Relaxed structures from a DFT study of interstitial H near the interface of pseudomorphic Al0.25Ga0.75N on GaN(0001)

They can include metastable forms and reference structures, such as a clean host or a free molecule. Learned potentials proposed many of the starting structures, and made any amorphous part.

A periodic cell (Al40Ga280HN320, charge +1), relaxed in HSE06:
641
Lattice="12.7344 11.0283 0 -12.7344 11.0283 0 0 0 25.7721" pbc="T T T"
N -0.001 1.842 0.731
N -4.786 4.598 0.704
N -1.589 4.593 0.731
N 1.587 4.593 0.731
N 4.784 4.598 0.704
N -6.37 7.353 0.666
N -3.192 7.36 0.704
N -0.001 7.361 0.657
N 3.189 7.36 0.704
N 6.368 7.353 0.665
N -11.141 10.1 0.704
N -7.962 10.107 0.709
N -4.777 10.11 0.709
N -1.596 10.111 0.709
N 1.594 10.111 0.709
N 4.774 10.11 0.709
N 7.96 10.107 0.709
N 11.139 10.1 0.704
N -9.545 12.862 0.657
N -6.367 12.869 0.709
N -3.184 12.867 0.666
N -0.001 12.869 0.71
N 3.182 12.867 0.666
N 6.365 12.869 0.709
N 9.543 12.862 0.657
N -4.776 15.622 0.709
N -1.59 15.622 0.71
N 1.588 15.622 0.71
N 4.774 15.622 0.709
N -3.185 18.38 0.709
N -0.001 18.378 0.666
N 3.182 18.38 0.709
Ga -3.204 3.664 1.307
Ga 3.201 3.664 1.307
Ga -4.785 6.438 1.329
Ga 4.783 6.438 1.329
Ga -1.592 6.456 1.308
Ga 1.589 6.456 1.307
Ga -9.549 9.185 1.343
Ga -6.368 9.184 1.331
Ga -3.187 9.196 1.342
Ga -0.001 9.194 1.329
Ga 3.185 9.196 1.342
Ga 6.365 9.184 1.331
Ga 9.547 9.185 1.343
Ga -11.124 11.937 1.308
Ga -7.958 11.946 1.329
Ga 7.955 11.946 1.329
Ga 11.121 11.937 1.307
Ga -4.77 11.952 1.332
Ga -1.598 11.953 1.332
Ga 1.595 11.953 1.332
Ga 4.768 11.952 1.332
Ga -6.362 14.704 1.342
Ga -3.183 14.699 1.332
Ga -0.001 14.704 1.346
Ga 3.18 14.699 1.332
Ga 6.36 14.704 1.343
Ga -4.78 17.463 1.331
Ga -1.588 17.462 1.332
Ga 1.586 17.462 1.332
Ga 4.778 17.463 1.332
Ga -0.001 20.208 1.329
Ga -0.001 3.676 1.352
N -3.215 3.664 3.266
N 3.213 3.663 3.266
N -4.778 6.435 3.29
N 4.776 6.435 3.29
N -1.597 6.466 3.266
N 1.595 6.466 3.266
N -9.547 9.184 3.297
N -6.367 9.188 3.291
N -3.187 9.198 3.297
N -0.001 9.194 3.289
N 3.184 9.198 3.297
N 6.364 9.188 3.291
N 9.544 9.184 3.297
N -11.118 11.927 3.266
N -7.958 11.946 3.289
N 7.955 11.946 3.289
N 11.115 11.927 3.266
N -4.774 11.95 3.29
N -1.594 11.95 3.291
N 1.592 11.95 3.291
N 4.771 11.95 3.29
N -6.361 14.703 3.297
N -3.182 14.702 3.291
N -0.001 14.705 3.299
N 3.18 14.702 3.291
N 6.358 14.703 3.297
N -4.78 17.461 3.291
N -1.591 17.462 3.291
N 1.589 17.462 3.291
N 4.777 17.461 3.291
N -0.001 20.216 3.29
N -0.001 3.676 3.39
Ga -0.001 1.738 3.836
Ga -1.68 4.646 3.836
Ga 1.678 4.646 3.835
Ga -4.797 4.598 3.926
Ga 4.795 4.598 3.926
Ga -6.371 7.353 3.931
Ga -3.197 7.369 3.926
Ga -0.001 7.365 3.924
Ga 3.195 7.369 3.926
Ga 6.369 7.354 3.93
Ga -11.136 10.09 3.926
Ga -7.957 10.107 3.927
Ga -4.78 10.115 3.928
Ga -1.593 10.116 3.927
Ga 1.591 10.116 3.927
Ga 4.777 10.115 3.928
Ga 7.954 10.107 3.927
Ga 11.134 10.09 3.926
Ga -9.542 12.86 3.924
Ga -6.364 12.865 3.927
Ga -3.183 12.868 3.931
Ga -0.001 12.867 3.928
Ga 3.181 12.868 3.931
Ga 6.362 12.865 3.927
Ga 9.539 12.86 3.924
Ga -4.77 15.623 3.928
Ga -1.592 15.623 3.928
Ga 1.59 15.623 3.928
Ga 4.767 15.623 3.928
Ga -3.186 18.374 3.928
Ga -0.001 18.376 3.931
Ga 3.184 18.374 3.928
N -0.001 1.797 5.826
Ga 0 3.676 5.779
N -1.628 4.616 5.826
N 1.627 4.616 5.825
N -4.774 4.594 5.885
N 4.772 4.594 5.884
N -0.001 7.348 5.882
N -6.368 7.352 5.887
N -3.183 7.351 5.884
N 3.181 7.351 5.884
N 6.365 7.352 5.886
N -11.144 10.112 5.884
N -7.961 10.11 5.885
N -4.778 10.11 5.885
N -1.592 10.108 5.885
N 1.59 10.108 5.885
N 4.775 10.11 5.885
N 7.958 10.11 5.885
N 11.142 10.112 5.884
N -9.556 12.869 5.882
N -6.37 12.866 5.885
N -3.185 12.866 5.887
N -0.001 12.866 5.885
N 3.183 12.866 5.887
N 6.368 12.866 5.885
N 9.554 12.869 5.882
N -4.776 15.624 5.885
N -1.593 15.624 5.885
N 1.591 15.624 5.885
N 4.774 15.624 5.885
N -3.185 18.38 5.885
N -0.001 18.382 5.886
N 3.182 18.38 5.885
Ga -3.192 3.671 6.524
Ga 3.19 3.671 6.524
Ga -4.778 6.434 6.523
Ga -1.592 6.443 6.524
Ga 1.59 6.443 6.524
Ga 4.776 6.434 6.523
Ga -9.55 9.187 6.523
Ga -6.368 9.191 6.523
Ga -3.186 9.194 6.523
Ga -0.001 9.195 6.522
Ga 3.183 9.194 6.523
Ga 6.366 9.191 6.523
Ga 9.547 9.187 6.523
Ga -11.135 11.944 6.524
Ga -7.957 11.945 6.523
Ga -4.776 11.948 6.523
Ga -1.592 11.948 6.523
Ga 1.59 11.948 6.523
Ga 4.774 11.948 6.523
Ga 7.954 11.945 6.523
Ga 11.133 11.944 6.524
Ga -6.365 14.704 6.523
Ga -3.184 14.705 6.523
Ga -0.001 14.704 6.523
Ga 3.181 14.705 6.523
Ga 6.362 14.704 6.523
Ga -4.776 17.461 6.523
Ga -1.593 17.46 6.523
Ga 1.591 17.46 6.523
Ga 4.773 17.461 6.523
Ga -0.001 20.217 6.523
H -0.003 3.675 7.734
N -3.179 3.68 8.478
N 3.177 3.679 8.478
N -4.775 6.433 8.478
N -1.593 6.427 8.478
N 1.591 6.427 8.478
N 4.773 6.433 8.478
N -9.551 9.191 8.48
N -6.369 9.191 8.478
N -3.185 9.191 8.48
N -0.001 9.185 8.478
N 3.182 9.191 8.48
N 6.366 9.191 8.478
N 9.549 9.19 8.48
N -7.965 11.95 8.478
N -4.778 11.948 8.478
N -1.593 11.946 8.478
N 1.59 11.946 8.478
N 4.776 11.948 8.478
N 7.962 11.95 8.478
N -11.149 11.95 8.478
N 11.147 11.951 8.478
N -6.368 14.704 8.479
N -3.185 14.704 8.478
N -0.001 14.704 8.48
N 3.182 14.704 8.478
N 6.366 14.704 8.48
N -4.777 17.461 8.478
N -1.593 17.462 8.478
N 1.591 17.462 8.478
N 4.775 17.461 8.478
N -0.001 20.22 8.478
N -0.001 3.676 8.739
Ga -4.784 4.597 9.12
Ga 4.782 4.597 9.12
Ga -6.37 7.353 9.115
Ga -3.19 7.358 9.12
Ga -0.001 7.353 9.123
Ga 3.188 7.358 9.12
Ga 6.368 7.354 9.116
Ga -11.141 10.102 9.12
Ga -7.959 10.11 9.118
Ga -4.779 10.112 9.118
Ga -1.591 10.111 9.118
Ga 1.589 10.111 9.118
Ga 4.776 10.112 9.117
Ga 7.956 10.11 9.118
Ga 11.139 10.102 9.119
Ga -9.551 12.866 9.123
Ga -6.368 12.865 9.118
Ga -3.184 12.866 9.114
Ga -0.001 12.866 9.117
Ga 3.182 12.866 9.114
Ga 6.366 12.865 9.118
Ga 9.549 12.866 9.123
Ga -4.773 15.624 9.117
Ga -1.594 15.624 9.117
Ga 1.591 15.624 9.117
Ga 4.771 15.624 9.117
Ga -3.185 18.377 9.117
Ga -0.001 18.379 9.115
Ga 3.183 18.377 9.117
Ga -0.001 1.773 9.186
Ga -1.65 4.628 9.187
Ga 1.647 4.628 9.186
N -0.001 1.824 11.117
N -4.774 4.596 11.075
N -1.605 4.602 11.117
N 1.603 4.602 11.117
N 4.771 4.596 11.075
N -0.001 7.349 11.074
N -6.368 7.352 11.068
N -3.184 7.35 11.075
N 3.181 7.35 11.075
N 6.365 7.352 11.068
N -11.145 10.112 11.075
N -7.958 10.111 11.073
N -4.779 10.111 11.073
N -1.59 10.11 11.073
N 1.588 10.11 11.073
N 4.777 10.111 11.073
N 7.956 10.111 11.073
N 11.143 10.112 11.075
N -9.554 12.868 11.074
N -6.369 12.864 11.073
N -3.185 12.866 11.067
N -0.001 12.863 11.072
N 3.183 12.866 11.067
N 6.367 12.864 11.073
N 9.552 12.868 11.074
N -4.774 15.625 11.073
N -1.595 15.625 11.072
N 1.593 15.625 11.072
N 4.772 15.625 11.073
N -3.185 18.378 11.073
N -0.001 18.382 11.068
N 3.183 18.378 11.073
Ga -3.196 3.671 11.737
Ga -0.001 3.676 11.728
Ga 3.193 3.671 11.737
Ga -4.779 6.435 11.716
Ga -1.594 6.446 11.737
Ga 1.591 6.446 11.737
Ga 4.777 6.435 11.716
Ga -9.551 9.188 11.704
Ga -6.368 9.188 11.714
Ga -3.186 9.193 11.704
Ga -0.001 9.19 11.716
Ga 3.183 9.193 11.704
Ga 6.366 9.188 11.714
Ga 9.548 9.188 11.704
Ga -11.133 11.941 11.737
Ga -7.96 11.947 11.717
Ga -4.774 11.949 11.713
Ga -1.595 11.949 11.713
Ga 1.592 11.949 11.713
Ga 4.772 11.949 11.713
Ga 7.958 11.947 11.717
Ga 11.131 11.941 11.737
Ga -6.366 14.704 11.704
Ga -3.184 14.702 11.712
Ga -0.001 14.704 11.701
Ga 3.181 14.702 11.713
Ga 6.363 14.704 11.703
Ga -4.779 17.462 11.713
Ga -1.591 17.462 11.713
Ga 1.589 17.462 11.713
Ga 4.776 17.462 11.713
Ga -0.001 20.215 11.716
N -0.001 14.704 13.648
N 6.366 14.705 13.65
N -3.188 3.64 13.689
N 3.185 3.64 13.689
N -0.001 3.676 13.667
N -4.806 6.45 13.675
N -1.563 6.454 13.689
N 1.56 6.454 13.689
N 4.804 6.451 13.675
N -9.552 9.19 13.65
N -6.369 9.156 13.673
N -3.185 9.191 13.65
N -0.001 9.156 13.675
N 3.183 9.191 13.65
N 6.366 9.156 13.673
N 9.55 9.19 13.65
N -11.111 11.963 13.689
N -7.99 11.965 13.675
N -4.747 11.965 13.672
N -1.623 11.965 13.672
N 1.621 11.965 13.672
N 4.744 11.965 13.672
N 7.988 11.965 13.675
N 11.108 11.963 13.689
N -6.368 14.705 13.65
N -3.185 14.67 13.672
N 3.182 14.67 13.672
N -4.807 17.479 13.672
N -1.563 17.479 13.672
N 1.56 17.479 13.672
N 4.805 17.479 13.672
N -0.001 20.185 13.675
Ga -0.001 1.837 14.303
Ga -4.782 4.596 14.299
Ga -1.594 4.596 14.303
Ga 1.591 4.596 14.303
Ga 4.78 4.596 14.299
Al -6.369 7.352 14.277
Ga -3.188 7.357 14.299
Al -0.001 7.356 14.29
Ga 3.185 7.357 14.299
Al 6.367 7.353 14.278
Ga -11.141 10.104 14.299
Ga -7.961 10.108 14.293
Ga -4.776 10.109 14.291
Ga -1.595 10.11 14.292
Ga 1.593 10.11 14.292
Ga 4.773 10.109 14.291
Ga 7.959 10.108 14.293
Ga 11.139 10.104 14.299
Al -9.548 12.864 14.29
Ga -6.367 12.868 14.293
Al -3.184 12.867 14.276
Ga -0.001 12.869 14.29
Al 3.182 12.867 14.276
Ga 6.365 12.868 14.293
Al 9.546 12.864 14.29
Ga -4.777 15.622 14.291
Ga -1.591 15.622 14.29
Ga 1.589 15.622 14.29
Ga 4.775 15.622 14.291
Ga -3.185 18.381 14.291
Al -0.001 18.38 14.277
Ga 3.183 18.381 14.291
N -6.368 7.352 16.172
N -0.001 7.353 16.181
N 6.366 7.352 16.172
N -7.991 10.092 16.248
N -4.746 10.092 16.247
N -1.623 10.092 16.248
N 1.621 10.092 16.248
N 4.744 10.092 16.247
N 7.988 10.092 16.248
N -9.551 12.866 16.181
N -6.368 12.902 16.248
N -3.185 12.867 16.17
N -0.001 12.901 16.245
N 3.182 12.867 16.17
N 6.366 12.902 16.248
N 9.549 12.866 16.181
N -4.807 15.606 16.246
N -1.563 15.606 16.245
N 1.56 15.606 16.245
N 4.804 15.606 16.246
N -3.185 18.415 16.246
N -0.001 18.38 16.171
N 3.182 18.415 16.246
N -0.001 1.872 16.256
N -4.808 4.579 16.252
N -1.563 4.578 16.256
N 1.561 4.578 16.256
N 4.806 4.579 16.252
N -3.186 7.388 16.252
N 3.183 7.388 16.252
N -11.114 10.091 16.252
N 11.111 10.091 16.252
Al -9.551 9.189 16.848
Al -3.185 9.192 16.848
Al 3.183 9.192 16.848
Al 9.549 9.189 16.848
Ga -1.6 11.953 16.849
Ga 1.598 11.953 16.85
Al -6.367 14.704 16.849
Ga -3.184 14.696 16.849
Al -0.001 14.705 16.845
Ga 3.182 14.696 16.849
Al 6.365 14.704 16.848
Ga -4.784 17.465 16.85
Ga -1.586 17.465 16.849
Ga 1.583 17.465 16.849
Ga 4.781 17.465 16.85
Ga -3.186 3.668 16.857
Al -0.001 3.676 16.854
Ga 3.184 3.668 16.857
Ga -4.785 6.438 16.854
Ga -1.587 6.439 16.857
Ga 1.584 6.439 16.857
Ga 4.783 6.438 16.854
Ga -6.368 9.182 16.851
Ga -0.001 9.184 16.854
Ga 6.366 9.182 16.851
Ga -11.136 11.95 16.857
Ga -7.966 11.951 16.855
Ga -4.769 11.952 16.85
Ga 4.766 11.952 16.85
Ga 7.963 11.951 16.855
Ga 11.134 11.95 16.857
Ga -0.001 20.208 16.854
N -0.001 3.676 18.746
N -9.552 9.19 18.74
N -3.185 9.191 18.74
N 3.182 9.191 18.74
N 9.549 9.19 18.74
N -6.368 14.704 18.74
N -0.001 14.705 18.737
N 6.366 14.704 18.74
N -3.185 3.639 18.813
N 3.183 3.639 18.813
N -4.809 6.452 18.81
N -1.561 6.452 18.813
N 1.558 6.452 18.813
N 4.807 6.452 18.81
N -6.368 9.153 18.807
N -0.001 9.154 18.81
N 6.366 9.153 18.807
N -11.111 11.966 18.813
N -7.992 11.966 18.811
N -4.744 11.966 18.807
N -1.625 11.967 18.806
N 1.623 11.967 18.806
N 4.741 11.966 18.807
N 7.99 11.966 18.811
N 11.109 11.966 18.813
N -3.185 14.667 18.806
N 3.182 14.667 18.806
N -4.809 17.48 18.806
N -1.561 17.48 18.806
N 1.558 17.48 18.806
N 4.806 17.48 18.806
N -0.001 20.181 18.81
Ga -0.001 1.846 19.415
Ga -4.784 4.591 19.413
Ga -1.587 4.592 19.415
Ga 1.584 4.592 19.415
Ga 4.782 4.591 19.413
Al -6.369 7.353 19.409
Ga -3.185 7.361 19.413
Al -0.001 7.353 19.413
Ga 3.183 7.361 19.413
Al 6.367 7.353 19.409
Ga -11.137 10.104 19.413
Ga -7.966 10.105 19.411
Ga -4.77 10.106 19.41
Ga -1.6 10.107 19.411
Ga 1.598 10.107 19.411
Ga 4.768 10.106 19.41
Ga 7.964 10.105 19.411
Ga 11.134 10.104 19.413
Al -9.551 12.866 19.413
Ga -6.367 12.874 19.411
Al -3.184 12.867 19.409
Ga -0.001 12.875 19.409
Al 3.182 12.867 19.409
Ga 6.365 12.874 19.411
Al 9.549 12.866 19.413
Ga -4.782 15.62 19.41
Ga -1.586 15.619 19.409
Ga 1.584 15.619 19.409
Ga 4.78 15.62 19.41
Ga -3.184 18.387 19.41
Al -0.001 18.379 19.409
Ga 3.182 18.387 19.41
N -6.37 7.353 21.299
N -0.001 7.352 21.305
N 6.367 7.353 21.299
N -9.552 12.867 21.305
N -3.185 12.867 21.298
N 3.182 12.867 21.298
N 9.55 12.867 21.305
N -0.001 18.379 21.299
N -0.001 1.876 21.375
N -4.809 4.576 21.371
N -1.56 4.576 21.375
N 1.558 4.576 21.375
N 4.807 4.576 21.371
N -3.185 7.39 21.372
N 3.182 7.39 21.372
N -11.111 10.091 21.371
N -7.992 10.09 21.369
N -4.745 10.091 21.368
N -1.626 10.092 21.369
N 1.623 10.092 21.369
N 4.742 10.091 21.368
N 7.99 10.09 21.369
N 11.109 10.09 21.371
N -6.367 12.904 21.369
N -0.001 12.904 21.368
N 6.365 12.904 21.369
N -4.808 15.605 21.368
N -1.56 15.604 21.367
N 1.558 15.604 21.367
N 4.806 15.605 21.368
N -3.184 18.417 21.368
N 3.182 18.417 21.368
Ga -3.185 3.669 21.972
Al -0.001 3.676 21.977
Ga 3.183 3.669 21.972
Ga -4.786 6.439 21.968
Ga -1.587 6.438 21.972
Ga 1.584 6.438 21.972
Ga 4.784 6.439 21.968
Al -9.551 9.189 21.97
Ga -6.368 9.182 21.97
Al -3.185 9.192 21.97
Ga -0.001 9.185 21.968
Al 3.182 9.192 21.97
Ga 6.366 9.182 21.97
Al 9.549 9.189 21.97
Ga -11.137 11.951 21.972
Ga -7.965 11.95 21.968
Ga -4.768 11.952 21.97
Ga -1.6 11.953 21.97
Ga 1.598 11.953 21.97
Ga 4.766 11.952 21.97
Ga 7.963 11.95 21.968
Ga 11.134 11.951 21.972
Al -6.366 14.704 21.97
Ga -3.184 14.696 21.969
Al -0.001 14.705 21.971
Ga 3.182 14.696 21.969
Al 6.364 14.704 21.971
Ga -4.783 17.465 21.97
Ga -1.586 17.465 21.97
Ga 1.583 17.464 21.97
Ga 4.781 17.465 21.97
Ga -0.001 20.207 21.968
N -3.184 3.639 23.934
N 3.182 3.639 23.934
N -0.001 3.676 23.876
N -4.813 6.455 23.926
N -1.56 6.452 23.934
N 1.558 6.452 23.934
N 4.811 6.455 23.926
N -9.55 9.188 23.864
N -6.368 9.151 23.928
N -3.185 9.193 23.864
N -0.001 9.154 23.926
N 3.182 9.193 23.864
N 6.365 9.151 23.928
N 9.548 9.189 23.864
N -11.111 11.966 23.934
N -7.992 11.966 23.926
N -4.741 11.968 23.927
N -1.627 11.969 23.927
N 1.625 11.969 23.927
N 4.739 11.968 23.927
N 7.989 11.966 23.926
N 11.109 11.966 23.934
N -6.366 14.704 23.864
N -3.184 14.665 23.927
N -0.001 14.705 23.865
N 3.182 14.665 23.927
N 6.364 14.704 23.864
N -4.81 17.481 23.927
N -1.559 17.48 23.927
N 1.556 17.48 23.927
N 4.808 17.481 23.927
N -0.001 20.175 23.926
Ga -0.001 1.843 24.532
Ga -4.787 4.596 24.521
Ga -1.589 4.593 24.532
Ga 1.587 4.593 24.532
Ga 4.785 4.596 24.521
Al -6.371 7.353 24.537
Ga -3.19 7.361 24.521
Al -0.001 7.358 24.529
Ga 3.188 7.361 24.521
Al 6.368 7.353 24.536
Ga -11.139 10.1 24.521
Ga -7.964 10.106 24.526
Ga -4.773 10.109 24.527
Ga -1.598 10.11 24.526
Ga 1.595 10.11 24.526
Ga 4.771 10.109 24.527
Ga 7.961 10.106 24.526
Ga 11.137 10.1 24.521
Al -9.548 12.864 24.529
Ga -6.366 12.871 24.526
Al -3.184 12.867 24.537
Ga -0.001 12.872 24.528
Al 3.182 12.867 24.537
Ga 6.364 12.871 24.526
Al 9.545 12.864 24.529
Ga -4.778 15.621 24.527
Ga -1.588 15.62 24.528
Ga 1.586 15.62 24.528
Ga 4.776 15.621 24.527
Ga -3.184 18.383 24.527
Al -0.001 18.377 24.537
Ga 3.182 18.383 24.527
